Relaxed structures: P63/mmc BN(0001) on Pnma GeSe(001)

15 cells of BN(0001) on 2 of GeSe(001), with [11-20] along [010]; the film is strained by +0.9% and +0.6% in the plane and +0.5% along its normal. The learned potential PET-MAD placed the film on the substrate, for up to three pairs of terminations. DFT then relaxed up to 6 Å on each side of the interface, with the rest of the substrate held and the rest of the film rigid, and the same atoms of each slab alone.

The interface (90 B, 40 Ge, 90 N and 40 Se atoms), relaxed in r2SCAN+rVV10:
260
Lattice="-7.5709 0 0 -3.7854 -10.9043 0 0 0 57.6" pbc="T T F"
Ge -8.517 -10.392 7.273
Ge -4.731 -10.392 7.273
Se -10.409 -9.37 8.633
Se -6.623 -9.37 8.633
Se -4.735 -1.708 8.553
Se -0.949 -1.708 8.553
Ge -6.627 -6.803 9.098
Ge -2.842 -6.803 9.098
Ge -6.628 -1.326 10.233
Ge -2.843 -1.326 10.233
Se -8.52 -7.095 10.767
Se -4.734 -7.095 10.767
Se -6.623 -3.816 10.848
Se -2.838 -3.816 10.848
Ge -8.517 -9.614 11.419
Ge -4.731 -9.614 11.419
Ge -8.515 -4.086 12.543
Ge -4.73 -4.086 12.543
Se -10.41 -9.292 13.105
Se -6.625 -9.292 13.105
Se -4.732 -1.612 13.208
Se -0.946 -1.612 13.208
Ge -6.625 -6.796 13.688
Ge -2.839 -6.796 13.688
Ge -6.624 -1.344 14.91
Ge -2.839 -1.344 14.91
Se -8.517 -7.064 15.39
Se -4.732 -7.064 15.39
Se -6.625 -3.84 15.494
Se -2.839 -3.84 15.494
Ge -8.517 -9.56 15.973
Ge -4.732 -9.56 15.973
Ge -8.517 -4.108 17.196
Ge -4.732 -4.108 17.196
Se -10.41 -9.292 17.676
Se -6.625 -9.292 17.676
Se -4.732 -1.612 17.779
Se -0.946 -1.612 17.779
Ge -6.625 -6.796 18.259
Ge -2.839 -6.796 18.259
Ge -6.624 -1.344 19.482
Ge -2.839 -1.344 19.482
Se -8.517 -7.064 19.961
Se -4.732 -7.064 19.961
Se -6.625 -3.84 20.065
Se -2.839 -3.84 20.065
Ge -8.517 -9.56 20.544
Ge -4.732 -9.56 20.544
Ge -8.517 -4.108 21.767
Ge -4.732 -4.108 21.767
Se -10.41 -9.292 22.247
Se -6.625 -9.292 22.247
Se -4.732 -1.612 22.35
Se -0.946 -1.612 22.35
Ge -6.625 -6.796 22.83
Ge -2.839 -6.796 22.83
Ge -6.624 -1.344 24.053
Ge -2.839 -1.344 24.053
Se -8.517 -7.064 24.532
Se -4.732 -7.064 24.532
Se -6.621 -3.83 24.653
Se -2.835 -3.831 24.658
Ge -8.515 -9.54 25.212
Ge -4.732 -9.542 25.212
Ge -8.513 -4.153 26.349
Ge -4.731 -4.153 26.348
Se -10.409 -9.275 26.919
Se -6.624 -9.273 26.92
Se -4.725 -1.607 26.981
Se -0.938 -1.606 26.981
Ge -6.629 -6.794 27.512
Ge -2.842 -6.798 27.508
Ge -6.617 -1.375 28.68
Ge -2.832 -1.376 28.679
Se -6.623 -3.948 29.023
Se -2.838 -3.949 28.993
Se -8.523 -7.181 29.218
Se -4.735 -7.181 29.217
Ge -8.529 -4.92 30.414
Ge -4.721 -4.922 30.413
N -8.931 -10.738 33.596
N -6.405 -10.74 33.593
N -3.882 -10.74 33.595
B -10.193 -10.011 33.596
B -7.667 -10.013 33.595
B -5.144 -10.013 33.595
N -10.193 -8.556 33.605
N -7.667 -8.559 33.605
N -5.145 -8.559 33.604
B -8.93 -7.834 33.618
B -6.406 -7.833 33.616
B -3.885 -7.833 33.616
N -6.405 -6.376 33.642
N -6.403 -2.016 33.634
N -3.883 -2.016 33.627
N -1.357 -2.016 33.622
B -7.665 -1.289 33.616
B -5.143 -1.287 33.619
B -2.62 -1.29 33.612
N -8.928 -6.379 33.652
N -3.88 -6.377 33.65
B -7.667 -5.651 33.666
B -2.618 -5.652 33.662
B -5.143 -5.65 33.671
N -7.665 -4.196 33.687
N -5.143 -4.194 33.707
N -2.619 -4.198 33.664
B -6.404 -3.469 33.682
B -3.881 -3.469 33.669
B -1.357 -3.469 33.66
B -8.946 -10.759 36.915
B -6.423 -10.76 36.916
B -3.898 -10.758 36.916
N -10.207 -10.032 36.913
N -7.684 -10.033 36.913
N -5.161 -10.033 36.913
B -10.206 -8.578 36.916
B -7.683 -8.578 36.917
B -5.16 -8.579 36.916
N -8.944 -7.851 36.918
N -6.422 -7.851 36.918
N -3.898 -7.853 36.918
B -8.947 -6.397 36.925
B -6.422 -6.397 36.925
B -3.901 -6.398 36.925
N -7.684 -5.672 36.928
N -5.161 -5.669 36.929
N -2.639 -5.672 36.927
B -7.688 -4.217 36.93
B -5.162 -4.214 36.93
B -2.64 -4.218 36.93
N -6.426 -3.491 36.93
N -3.9 -3.488 36.929
N -1.379 -3.49 36.929
B -6.425 -2.037 36.924
B -3.902 -2.034 36.923
B -1.376 -2.035 36.923
N -7.685 -1.308 36.919
N -5.164 -1.309 36.92
N -2.638 -1.31 36.919
N -8.947 -10.768 40.164
N -6.423 -10.768 40.164
N -3.9 -10.768 40.164
B -10.209 -10.041 40.164
B -7.685 -10.041 40.164
B -5.162 -10.041 40.164
N -10.209 -8.587 40.164
N -7.685 -8.587 40.164
N -5.162 -8.587 40.164
B -8.947 -7.86 40.164
B -6.423 -7.86 40.164
B -3.9 -7.86 40.164
N -8.947 -6.407 40.164
N -6.423 -6.407 40.164
N -3.9 -6.407 40.164
B -7.685 -5.68 40.164
B -5.162 -5.68 40.164
B -2.638 -5.68 40.164
N -7.685 -4.226 40.164
N -5.162 -4.226 40.164
N -2.638 -4.226 40.164
B -6.423 -3.499 40.164
B -3.9 -3.499 40.164
B -1.376 -3.499 40.164
N -6.423 -2.045 40.164
N -3.9 -2.045 40.164
N -1.376 -2.045 40.164
B -7.685 -1.318 40.164
B -5.162 -1.318 40.164
B -2.638 -1.318 40.164
B -8.947 -10.768 43.417
B -6.423 -10.768 43.417
B -3.9 -10.768 43.417
N -10.209 -10.041 43.417
N -7.685 -10.041 43.417
N -5.162 -10.041 43.417
B -10.209 -8.587 43.417
B -7.685 -8.587 43.417
B -5.162 -8.587 43.417
N -8.947 -7.86 43.417
N -6.423 -7.86 43.417
N -3.9 -7.86 43.417
B -8.947 -6.407 43.417
B -6.423 -6.407 43.417
B -3.9 -6.407 43.417
N -7.685 -5.68 43.417
N -5.162 -5.68 43.417
N -2.638 -5.68 43.417
B -7.685 -4.226 43.417
B -5.162 -4.226 43.417
B -2.638 -4.226 43.417
N -6.423 -3.499 43.417
N -3.9 -3.499 43.417
N -1.376 -3.499 43.417
B -6.423 -2.045 43.417
B -3.9 -2.045 43.417
B -1.376 -2.045 43.417
N -7.685 -1.318 43.417
N -5.162 -1.318 43.417
N -2.638 -1.318 43.417
N -8.939 -10.772 46.788
N -6.416 -10.772 46.788
N -3.892 -10.772 46.788
B -10.201 -10.046 46.787
B -7.677 -10.046 46.787
B -5.153 -10.046 46.787
N -10.201 -8.591 46.788
N -7.677 -8.591 46.788
N -5.154 -8.591 46.788
B -8.939 -7.865 46.787
B -6.415 -7.865 46.787
B -3.892 -7.865 46.787
N -8.939 -6.411 46.788
N -6.416 -6.411 46.788
N -3.892 -6.411 46.788
B -7.677 -5.684 46.787
B -5.153 -5.684 46.787
B -2.63 -5.684 46.787
N -7.677 -4.23 46.788
N -5.154 -4.23 46.788
N -2.63 -4.23 46.788
B -6.415 -3.503 46.787
B -3.891 -3.503 46.787
B -1.368 -3.503 46.787
N -6.416 -2.049 46.788
N -3.892 -2.049 46.788
N -1.368 -2.049 46.788
B -7.677 -1.322 46.787
B -5.153 -1.322 46.787
B -2.63 -1.322 46.787
B -8.937 -10.773 50.144
B -6.413 -10.773 50.144
B -3.89 -10.773 50.144
N -10.199 -10.047 50.144
N -7.676 -10.047 50.144
N -5.152 -10.047 50.144
B -10.199 -8.592 50.144
B -7.675 -8.592 50.144
B -5.152 -8.592 50.144
N -8.938 -7.866 50.144
N -6.414 -7.866 50.144
N -3.89 -7.866 50.144
B -8.937 -6.412 50.144
B -6.413 -6.412 50.144
B -3.89 -6.412 50.144
N -7.676 -5.685 50.144
N -5.152 -5.685 50.144
N -2.628 -5.685 50.144
B -7.675 -4.231 50.144
B -5.152 -4.231 50.144
B -2.628 -4.231 50.144
N -6.414 -3.504 50.144
N -3.89 -3.504 50.144
N -1.367 -3.504 50.144
B -6.413 -2.05 50.144
B -3.89 -2.05 50.144
B -1.366 -2.05 50.144
N -7.676 -1.323 50.144
N -5.152 -1.323 50.144
N -2.628 -1.323 50.144

The strained slab of P63/mmc BN(0001) alone (90 B and 90 N atoms), relaxed in r2SCAN+rVV10:
180
Lattice="-7.5709 0 0 -3.7854 -10.9043 0 0 0 30.24" pbc="T T F"
N -8.918 -10.775 6.767
N -6.394 -10.776 6.767
N -3.871 -10.775 6.767
B -10.179 -10.049 6.768
B -7.656 -10.049 6.768
B -5.133 -10.049 6.768
N -10.18 -8.594 6.767
N -7.656 -8.595 6.767
N -5.132 -8.595 6.767
B -8.918 -7.868 6.768
B -6.394 -7.869 6.768
B -3.87 -7.868 6.768
N -8.918 -6.414 6.767
N -6.394 -6.414 6.767
N -3.87 -6.414 6.767
B -7.656 -5.688 6.768
B -5.132 -5.688 6.768
B -2.608 -5.687 6.768
N -7.656 -4.233 6.767
N -5.133 -4.233 6.767
N -2.609 -4.233 6.767
B -6.394 -3.506 6.768
B -3.871 -3.507 6.768
B -1.346 -3.506 6.768
N -6.394 -2.052 6.767
N -3.871 -2.052 6.767
N -1.347 -2.052 6.767
B -7.656 -1.326 6.768
B -5.132 -1.325 6.768
B -2.609 -1.326 6.768
B -8.936 -10.784 10.113
B -6.413 -10.784 10.113
B -3.889 -10.784 10.113
N -10.198 -10.057 10.113
N -7.675 -10.057 10.113
N -5.151 -10.057 10.113
B -10.198 -8.603 10.113
B -7.674 -8.603 10.113
B -5.151 -8.603 10.113
N -8.936 -7.877 10.113
N -6.413 -7.877 10.113
N -3.889 -7.876 10.113
B -8.936 -6.422 10.113
B -6.412 -6.422 10.113
B -3.889 -6.422 10.113
N -7.674 -5.695 10.113
N -5.151 -5.695 10.113
N -2.627 -5.695 10.113
B -7.674 -4.241 10.113
B -5.151 -4.241 10.113
B -2.626 -4.241 10.113
N -6.413 -3.514 10.113
N -3.889 -3.515 10.113
N -1.365 -3.515 10.113
B -6.412 -2.06 10.113
B -3.889 -2.061 10.113
B -1.365 -2.06 10.113
N -7.674 -1.333 10.113
N -5.15 -1.333 10.113
N -2.627 -1.334 10.113
N -8.933 -10.779 13.492
N -6.41 -10.779 13.492
N -3.886 -10.779 13.492
B -10.195 -10.052 13.492
B -7.672 -10.052 13.492
B -5.148 -10.052 13.492
N -10.195 -8.598 13.492
N -7.672 -8.598 13.492
N -5.148 -8.598 13.492
B -8.933 -7.871 13.492
B -6.41 -7.871 13.492
B -3.886 -7.871 13.492
N -8.933 -6.417 13.492
N -6.41 -6.417 13.492
N -3.886 -6.417 13.492
B -7.672 -5.69 13.492
B -5.148 -5.69 13.492
B -2.624 -5.69 13.492
N -7.672 -4.236 13.492
N -5.148 -4.236 13.492
N -2.624 -4.236 13.492
B -6.41 -3.509 13.492
B -3.886 -3.509 13.492
B -1.363 -3.509 13.492
N -6.41 -2.055 13.492
N -3.886 -2.055 13.492
N -1.363 -2.055 13.492
B -7.672 -1.328 13.492
B -5.148 -1.328 13.492
B -2.624 -1.328 13.492
B -8.933 -10.779 16.745
B -6.41 -10.779 16.745
B -3.886 -10.779 16.745
N -10.195 -10.052 16.745
N -7.672 -10.052 16.745
N -5.148 -10.052 16.745
B -10.195 -8.598 16.745
B -7.672 -8.598 16.745
B -5.148 -8.598 16.745
N -8.933 -7.871 16.745
N -6.41 -7.871 16.745
N -3.886 -7.871 16.745
B -8.933 -6.417 16.745
B -6.41 -6.417 16.745
B -3.886 -6.417 16.745
N -7.672 -5.69 16.745
N -5.148 -5.69 16.745
N -2.624 -5.69 16.745
B -7.672 -4.236 16.745
B -5.148 -4.236 16.745
B -2.624 -4.236 16.745
N -6.41 -3.509 16.745
N -3.886 -3.509 16.745
N -1.363 -3.509 16.745
B -6.41 -2.055 16.745
B -3.886 -2.055 16.745
B -1.363 -2.055 16.745
N -7.672 -1.328 16.745
N -5.148 -1.328 16.745
N -2.624 -1.328 16.745
N -8.926 -10.783 20.117
N -6.402 -10.783 20.117
N -3.878 -10.783 20.117
B -10.187 -10.056 20.116
B -7.663 -10.056 20.116
B -5.14 -10.056 20.116
N -10.188 -8.602 20.117
N -7.664 -8.602 20.117
N -5.14 -8.602 20.117
B -8.925 -7.875 20.116
B -6.402 -7.875 20.116
B -3.878 -7.875 20.116
N -8.926 -6.421 20.117
N -6.402 -6.421 20.117
N -3.878 -6.421 20.117
B -7.663 -5.695 20.116
B -5.14 -5.695 20.116
B -2.616 -5.695 20.116
N -7.664 -4.24 20.117
N -5.14 -4.24 20.117
N -2.617 -4.24 20.117
B -6.402 -3.514 20.116
B -3.878 -3.514 20.116
B -1.354 -3.514 20.116
N -6.402 -2.059 20.117
N -3.878 -2.059 20.117
N -1.355 -2.059 20.117
B -7.663 -1.333 20.116
B -5.14 -1.333 20.116
B -2.616 -1.333 20.116
B -8.924 -10.784 23.473
B -6.4 -10.784 23.473
B -3.876 -10.784 23.473
N -10.186 -10.057 23.473
N -7.662 -10.057 23.473
N -5.139 -10.057 23.473
B -10.185 -8.603 23.473
B -7.662 -8.603 23.473
B -5.138 -8.603 23.473
N -8.924 -7.877 23.473
N -6.4 -7.877 23.473
N -3.877 -7.877 23.473
B -8.924 -6.422 23.473
B -6.4 -6.422 23.473
B -3.876 -6.422 23.473
N -7.662 -5.696 23.473
N -5.139 -5.696 23.473
N -2.615 -5.696 23.473
B -7.662 -4.241 23.473
B -5.138 -4.241 23.473
B -2.614 -4.241 23.473
N -6.4 -3.515 23.473
N -3.877 -3.515 23.473
N -1.353 -3.515 23.473
B -6.4 -2.061 23.473
B -3.876 -2.061 23.473
B -1.353 -2.061 23.473
N -7.662 -1.334 23.473
N -5.139 -1.334 23.473
N -2.615 -1.334 23.473
